Relaxed structures: In0.25Al0.6875Ga0.0625P/AlP on GaP(001)

Each layer is strained to the substrate's lattice, and an alloy is one quasirandom cell.

A superlattice of the two layers (Al40GaIn7P48), relaxed in r2SCAN:
96
Lattice="7.6863 0 0 0 7.6863 0 0 0 33.5384" pbc="T T T"
Al 3.865 3.862 0.75
Al 3.864 7.67 0.712
In 7.656 7.672 0.743
In 7.658 3.859 0.75
P 2.032 7.584 2.141
P 5.642 0.002 2.243
P 2.018 3.946 2.177
P 5.662 3.844 2.278
In 1.97 1.907 3.617
Al 5.713 1.907 3.628
Al 1.968 5.782 3.619
Al 5.717 5.782 3.627
P 0.003 5.865 4.927
P 7.59 1.825 5.015
P 3.839 5.765 5.064
P 3.941 1.924 5.152
Al 7.675 7.669 6.45
Al 3.855 3.861 6.463
In 7.673 3.865 6.459
Al 3.857 7.671 6.46
P 1.935 7.683 7.825
P 5.755 7.673 7.843
P 2.031 3.846 7.918
P 5.652 3.852 7.939
Ga 1.975 1.901 9.243
Al 5.717 1.899 9.24
Al 1.979 5.786 9.245
Al 5.718 5.785 9.244
P 0 1.917 10.502
P 7.683 5.769 10.48
P 3.851 1.903 10.712
P 3.86 5.785 10.695
Al 3.861 3.856 12.075
In 7.664 3.855 12.07
Al 3.859 7.675 12.105
In 7.662 7.674 12.082
P 2.017 3.942 13.504
P 2.011 7.588 13.52
P 5.667 0.004 13.609
P 5.664 3.839 13.594
In 1.95 1.926 14.972
Al 5.732 1.925 14.973
Al 1.949 5.761 14.967
Al 5.733 5.761 14.966
P 7.684 5.758 16.313
P 7.586 1.925 16.408
P 3.842 5.763 16.38
P 3.942 1.923 16.477
Al 7.668 3.861 17.739
Al 7.668 7.664 17.729
Al 3.858 3.864 17.777
Al 3.858 7.665 17.776
P 1.909 3.847 19.106
P 5.774 3.864 19.144
P 1.908 7.681 19.104
P 5.776 7.665 19.142
Al 1.915 1.92 20.475
Al 5.77 1.92 20.486
Al 1.914 5.765 20.485
Al 5.77 5.766 20.522
P 3.839 1.921 21.848
P 0.002 1.921 21.857
P 0.009 5.764 21.873
P 3.833 5.764 21.864
Al 0.003 0.003 23.229
Al 3.84 0.003 23.227
Al 0.003 3.839 23.229
Al 3.84 3.839 23.227
P 1.92 0.001 24.598
P 5.766 0 24.593
P 1.92 3.841 24.598
P 5.766 3.842 24.594
Al 1.916 1.921 25.963
Al 5.77 1.921 25.963
Al 1.916 5.765 25.964
Al 5.77 5.765 25.964
P 0.002 1.92 27.343
P 3.841 1.921 27.314
P 0.001 5.766 27.347
P 3.842 5.765 27.318
Al 0.004 0.003 28.722
Al 3.84 0.003 28.679
Al 0.004 3.84 28.717
Al 3.84 3.84 28.676
P 1.947 0.003 30.077
P 5.741 0.009 30.062
P 1.945 3.84 30.071
P 5.742 3.834 30.055
Al 5.724 1.925 31.441
Al 1.964 5.762 31.441
Al 5.727 5.762 31.406
Al 1.964 1.925 31.452
P 7.683 1.925 32.715
P 7.671 5.763 32.68
P 3.849 1.932 32.898
P 3.867 5.756 32.86
